Relaxed crystal structures

GaP (P42/mnm), relaxed in r2SCAN:
{"group": "P4_2/mnm", "cell": {"a": 6.655, "c": 3.859}, "sites": [["Ga", "4g", 0.3242, 0.6758, 0], ["P", "4f", 0.3168, 0.3168, 0]]}

GaP (Pnnm), relaxed in r2SCAN:
{"group": "Pnnm", "cell": {"a": 20.053, "b": 6.396, "c": 3.851}, "sites": [["Ga", "4g", 0.0602, 0.8262, 0], ["P", "4g", 0.0582, 0.1984, 0], ["Ga", "4g", 0.2771, 0.3246, 0], ["P", "4g", 0.2779, 0.6972, 0], ["Ga", "4g", 0.3885, 0.8254, 0], ["P", "4g", 0.3874, 0.1949, 0]]}

AlSb (P63mc), relaxed in r2SCAN:
{"group": "P6_3mc", "cell": {"a": 4.354, "c": 7.177}, "sites": [["Al", "2b", "1/3", "2/3", 0], ["Sb", "2b", "1/3", "2/3", 0.3738]]}
